Relaxed surfaces of TaPd10Cu4 (Immm)

Miller indices refer to the conventional cell with roughly a = 8.2 Å, b = 13.6 Å, c = 3.8 Å. A slab's termination, or an adsorbate's site, needn't be the most stable one. Unless it was free, the lattice is the bulk crystal's, which may come from another functional.

A (051) slab with O added as an adsorbate (16 Cu, 1 O, 40 Pd and 4 Ta atoms), relaxed in RPBE with the first 30 atoms held:
61
Lattice="8.3259 0 0 -4.1629 12.0242 0 0 0 21.7201" pbc="T T F"
Pd 1.483 0.914 6.172
Pd 6.843 0.914 6.172
Pd 2.811 3.339 6.181
Pd 5.515 3.339 6.181
Pd 0 3.461 6.155
Pd 4.163 5.807 6.193
Pd 0 8.12 6.24
Pd 4.163 10.542 6.175
Cu -1.388 5.802 6.305
Cu 1.388 5.802 6.305
Cu -2.756 8.179 6.347
Cu 2.756 8.179 6.347
Pd -1.376 10.549 6.261
Pd 1.376 10.549 6.261
Ta 4.163 0.89 6.513
Pd 0 1.793 8.414
Ta 4.163 4.213 8.423
Cu -2.797 11.385 8.421
Cu 2.797 11.385 8.421
Pd 2.76 1.761 8.529
Pd 5.566 1.761 8.529
Pd -1.436 4.187 8.465
Pd 1.436 4.187 8.465
Pd 0 6.627 8.479
Pd 2.787 6.616 8.493
Pd 5.539 6.616 8.493
Cu -1.344 8.996 8.477
Cu 1.344 8.996 8.477
Pd 4.163 9.051 8.459
Pd 0 11.366 8.586
Pd 0.004 0.223 10.643
Cu 1.342 2.608 10.729
Cu 6.989 2.607 10.73
Pd 0.001 4.979 10.741
Pd 2.791 4.999 10.723
Pd 5.539 4.998 10.722
Pd -1.429 7.416 10.749
Pd 1.435 7.416 10.749
Pd -2.772 9.84 10.7
Pd 2.777 9.84 10.7
Cu 2.788 0.214 10.77
Cu 5.543 0.214 10.77
Pd 4.165 2.562 10.751
Ta 4.164 7.444 10.788
Pd 0.004 9.806 10.778
Pd 1.394 1.079 12.901
Pd 6.936 1.075 12.901
Cu 2.763 3.425 12.869
Cu 5.577 3.424 12.867
Cu -1.382 5.788 12.917
Cu 1.383 5.787 12.917
Pd 4.167 1.07 13.017
Pd 0.006 3.483 12.979
Pd 4.166 5.769 13.017
Pd -2.787 8.216 13.017
Pd 2.798 8.214 13.017
Pd -1.432 10.688 12.988
Pd 1.44 10.68 12.992
Pd 0.002 8.128 13.058
Ta 4.167 10.673 13.195
O 4.176 10.687 14.941

A (051) slab (16 Cu, 40 Pd and 4 Ta atoms), relaxed in RPBE with the first 30 atoms held:
60
Lattice="8.3259 0 0 -4.1629 12.0242 0 0 0 21.7201" pbc="T T F"
Pd 1.483 0.914 6.172
Pd 6.843 0.914 6.172
Pd 2.811 3.339 6.181
Pd 5.515 3.339 6.181
Pd 0 3.461 6.155
Pd 4.163 5.807 6.193
Pd 0 8.12 6.24
Pd 4.163 10.542 6.175
Cu -1.388 5.802 6.305
Cu 1.388 5.802 6.305
Cu -2.756 8.179 6.347
Cu 2.756 8.179 6.347
Pd -1.376 10.549 6.261
Pd 1.376 10.549 6.261
Ta 4.163 0.89 6.513
Pd 0 1.793 8.414
Ta 4.163 4.213 8.423
Cu -2.797 11.385 8.421
Cu 2.797 11.385 8.421
Pd 2.76 1.761 8.529
Pd 5.566 1.761 8.529
Pd -1.436 4.187 8.465
Pd 1.436 4.187 8.465
Pd 0 6.627 8.479
Pd 2.787 6.616 8.493
Pd 5.539 6.616 8.493
Cu -1.344 8.996 8.477
Cu 1.344 8.996 8.477
Pd 4.163 9.051 8.459
Pd 0 11.366 8.586
Pd -0.003 0.247 10.634
Cu 1.344 2.619 10.744
Cu 6.981 2.619 10.745
Pd -0.002 4.987 10.741
Pd 2.785 5.002 10.727
Pd 5.537 5.001 10.726
Pd -2.762 9.853 10.692
Pd 2.757 9.853 10.69
Cu 2.793 0.232 10.798
Cu 5.527 0.232 10.799
Pd 4.161 2.567 10.76
Pd -1.437 7.427 10.755
Pd 1.434 7.428 10.754
Ta 4.16 7.403 10.798
Pd -0.002 9.824 10.804
Ta 4.16 10.724 12.706
Cu 2.758 3.433 12.872
Cu 5.567 3.435 12.872
Cu -1.391 5.811 12.914
Cu 1.382 5.81 12.913
Pd 1.369 1.066 12.961
Pd 4.158 1.073 13.045
Pd 6.944 1.064 12.959
Pd -0.002 3.494 12.982
Pd 4.159 5.806 13.027
Pd -2.813 8.275 13.039
Pd 2.808 8.273 13.037
Pd -1.488 10.701 13.045
Pd 1.48 10.698 13.045
Pd -0.005 8.154 13.062

A (051) slab with OH added as an adsorbate (16 Cu, 1 H, 1 O, 40 Pd and 4 Ta atoms), relaxed in RPBE with the first 30 atoms held:
62
Lattice="8.3259 0 0 -4.1629 12.0242 0 0 0 21.7201" pbc="T T F"
Pd 1.483 0.914 6.172
Pd 6.843 0.914 6.172
Pd 2.811 3.339 6.181
Pd 5.515 3.339 6.181
Pd 0 3.461 6.155
Pd 4.163 5.807 6.193
Pd 0 8.12 6.24
Pd 4.163 10.542 6.175
Cu -1.388 5.802 6.305
Cu 1.388 5.802 6.305
Cu -2.756 8.179 6.347
Cu 2.756 8.179 6.347
Pd -1.376 10.549 6.261
Pd 1.376 10.549 6.261
Ta 4.163 0.89 6.513
Pd 0 1.793 8.414
Ta 4.163 4.213 8.423
Cu -2.797 11.385 8.421
Cu 2.797 11.385 8.421
Pd 2.76 1.761 8.529
Pd 5.566 1.761 8.529
Pd -1.436 4.187 8.465
Pd 1.436 4.187 8.465
Pd 0 6.627 8.479
Pd 2.787 6.616 8.493
Pd 5.539 6.616 8.493
Cu -1.344 8.996 8.477
Cu 1.344 8.996 8.477
Pd 4.163 9.051 8.459
Pd 0 11.366 8.586
Pd -0.005 0.218 10.675
Cu 1.337 2.618 10.729
Cu 6.987 2.621 10.727
Pd -0.002 4.989 10.741
Pd 2.786 5.005 10.724
Pd 5.537 5.005 10.724
Pd -1.436 7.424 10.749
Pd 1.433 7.425 10.747
Pd -2.778 9.85 10.705
Pd 2.776 9.852 10.707
Cu 2.789 0.227 10.771
Cu 5.528 0.227 10.768
Pd 4.162 2.571 10.75
Ta 4.159 7.435 10.781
Pd -0.002 9.808 10.778
Pd 1.385 1.099 12.909
Pd 6.921 1.097 12.903
Cu 2.758 3.442 12.871
Cu 5.567 3.443 12.872
Cu -1.392 5.807 12.917
Cu 1.379 5.806 12.916
Pd 4.157 1.092 13.027
Pd -0.004 3.505 12.984
Pd 4.159 5.795 13.019
Pd 2.794 8.247 13.015
Pd -2.802 8.252 13.018
Pd -1.448 10.71 12.988
Pd 1.434 10.705 12.983
Ta 4.161 10.695 13.004
Pd -0.006 8.143 13.058
O 4.138 10.78 14.915
H 3.785 11.441 15.53

A (301) slab with O added as an adsorbate (16 Cu, 1 O, 40 Pd and 4 Ta atoms), relaxed in RPBE with the first 30 atoms held:
61
Lattice="9.9763 0 0 0.5328 9.9621 0 0 0 21.7849" pbc="T T F"
Pd 8.41 0.44 6.177
Pd 1.164 1.103 6.212
Pd 3.875 1.732 6.247
Pd 1.937 3.777 6.247
Pd 4.684 4.44 6.237
Pd 7.383 5.112 6.199
Pd 10.073 5.782 6.24
Pd 5.499 7.1 6.199
Pd 0.889 8.375 6.177
Pd 6.311 9.75 6.24
Cu 6.574 2.424 6.348
Cu 2.772 6.435 6.348
Cu 9.275 3.118 6.368
Cu 3.609 9.095 6.368
Ta 8.203 7.776 6.468
Cu 4.222 0.21 8.488
Cu 6.922 0.882 8.506
Pd 9.585 1.559 8.494
Pd 5.032 2.856 8.516
Pd 7.729 3.519 8.536
Cu 0.435 4.205 8.488
Pd 3.121 4.872 8.516
Ta 5.807 5.504 8.465
Pd 8.54 6.151 8.5
Cu 1.25 6.865 8.506
Pd 3.926 7.53 8.536
Pd 6.598 8.2 8.5
Pd 9.329 8.843 8.465
Pd 2.068 9.488 8.494
Pd 2.331 2.209 8.563
Pd 5.374 1.281 10.742
Pd 1.567 5.298 10.742
Pd 6.965 6.602 10.717
Pd 2.701 0.629 10.782
Cu 8.053 1.942 10.754
Pd 0.772 2.663 10.782
Ta 3.461 3.281 10.824
Pd 6.175 3.939 10.762
Cu 8.865 4.606 10.781
Pd 4.263 5.956 10.762
Pd 9.691 7.265 10.77
Cu 2.369 7.937 10.754
Cu 5.073 8.606 10.781
Pd 7.772 9.29 10.77
Pd 10.5 9.953 10.828
Cu 6.523 2.392 12.925
Cu 9.99 5.693 12.9
Cu 2.737 6.386 12.925
Cu 6.218 9.671 12.9
Pd 9.167 3.047 12.973
Pd 4.631 4.39 13.043
Pd 7.359 5.054 13.039
Pd 5.44 7.078 13.039
Pd 3.532 8.991 12.973
Pd 8.355 0.435 13.052
Pd 3.845 1.726 13.058
Pd 1.929 3.747 13.058
Pd 8.132 7.708 13.067
Pd 0.881 8.32 13.052
Ta 1.106 1.048 13.257
O 1.072 1.016 15.002

A (301) slab (16 Cu, 40 Pd and 4 Ta atoms), relaxed in RPBE with the first 30 atoms held:
60
Lattice="9.9763 0 0 0.5328 9.9621 0 0 0 21.7849" pbc="T T F"
Pd 8.41 0.44 6.177
Pd 1.164 1.103 6.212
Pd 3.875 1.732 6.247
Pd 1.937 3.777 6.247
Pd 4.684 4.44 6.237
Pd 7.383 5.112 6.199
Pd 10.073 5.782 6.24
Pd 5.499 7.1 6.199
Pd 0.889 8.375 6.177
Pd 6.311 9.75 6.24
Cu 6.574 2.424 6.348
Cu 2.772 6.435 6.348
Cu 9.275 3.118 6.368
Cu 3.609 9.095 6.368
Ta 8.203 7.776 6.468
Cu 4.222 0.21 8.488
Cu 6.922 0.882 8.506
Pd 9.585 1.559 8.494
Pd 5.032 2.856 8.516
Pd 7.729 3.519 8.536
Cu 0.435 4.205 8.488
Pd 3.121 4.872 8.516
Ta 5.807 5.504 8.465
Pd 8.54 6.151 8.5
Cu 1.25 6.865 8.506
Pd 3.926 7.53 8.536
Pd 6.598 8.2 8.5
Pd 9.329 8.843 8.465
Pd 2.068 9.488 8.494
Pd 2.331 2.209 8.563
Pd 5.37 1.28 10.749
Pd 1.565 5.294 10.749
Pd 6.962 6.6 10.722
Pd 2.697 0.614 10.786
Cu 8.044 1.947 10.779
Pd 0.757 2.661 10.786
Ta 3.488 3.307 10.818
Pd 6.173 3.938 10.769
Cu 8.86 4.606 10.796
Pd 4.262 5.954 10.769
Pd 9.685 7.252 10.789
Cu 2.373 7.929 10.779
Cu 5.072 8.601 10.796
Pd 7.759 9.284 10.789
Pd 10.475 9.93 10.818
Ta 1.093 1.036 12.818
Cu 6.523 2.378 12.938
Cu 9.996 5.694 12.916
Cu 2.723 6.386 12.938
Cu 6.22 9.677 12.916
Pd 9.198 3.03 13.044
Pd 7.358 5.036 13.041
Pd 5.422 7.079 13.041
Pd 3.517 9.023 13.044
Pd 8.409 0.438 13.106
Pd 3.797 1.713 13.087
Pd 1.913 3.7 13.087
Pd 4.612 4.372 13.052
Pd 8.131 7.708 13.075
Pd 0.887 8.373 13.106

A (301) slab with OH added as an adsorbate (16 Cu, 1 H, 1 O, 40 Pd and 4 Ta atoms), relaxed in RPBE with the first 30 atoms held:
62
Lattice="9.9763 0 0 0.5328 9.9621 0 0 0 21.7849" pbc="T T F"
Pd 8.41 0.44 6.177
Pd 1.164 1.103 6.212
Pd 3.875 1.732 6.247
Pd 1.937 3.777 6.247
Pd 4.684 4.44 6.237
Pd 7.383 5.112 6.199
Pd 10.073 5.782 6.24
Pd 5.499 7.1 6.199
Pd 0.889 8.375 6.177
Pd 6.311 9.75 6.24
Cu 6.574 2.424 6.348
Cu 2.772 6.435 6.348
Cu 9.275 3.118 6.368
Cu 3.609 9.095 6.368
Ta 8.203 7.776 6.468
Cu 4.222 0.21 8.488
Cu 6.922 0.882 8.506
Pd 9.585 1.559 8.494
Pd 5.032 2.856 8.516
Pd 7.729 3.519 8.536
Cu 0.435 4.205 8.488
Pd 3.121 4.872 8.516
Ta 5.807 5.504 8.465
Pd 8.54 6.151 8.5
Cu 1.25 6.865 8.506
Pd 3.926 7.53 8.536
Pd 6.598 8.2 8.5
Pd 9.329 8.843 8.465
Pd 2.068 9.488 8.494
Pd 2.331 2.209 8.563
Pd 5.371 1.278 10.739
Pd 1.562 5.296 10.739
Pd 6.962 6.6 10.718
Pd 2.692 0.629 10.789
Cu 8.047 1.943 10.752
Pd 0.772 2.654 10.789
Ta 3.47 3.29 10.811
Pd 6.173 3.937 10.764
Cu 8.863 4.605 10.782
Pd 4.26 5.954 10.764
Pd 9.688 7.264 10.772
Cu 2.369 7.933 10.753
Cu 5.072 8.605 10.782
Pd 7.77 9.286 10.771
Pd 9.975 -0.001 10.868
Cu 6.515 2.385 12.928
Cu 9.986 5.69 12.902
Cu 2.729 6.379 12.928
Cu 6.215 9.668 12.902
Pd 9.166 3.038 12.977
Pd 4.622 4.382 13.044
Pd 7.353 5.043 13.039
Pd 5.428 7.074 13.039
Pd 3.522 8.992 12.979
Pd 8.35 0.43 13.057
Ta 1.098 1.041 13.1
Pd 3.826 1.721 13.058
Pd 1.922 3.73 13.057
Pd 8.122 7.7 13.068
Pd 0.875 8.316 13.059
O 1.054 1.008 15.009
H 0.498 0.548 15.656
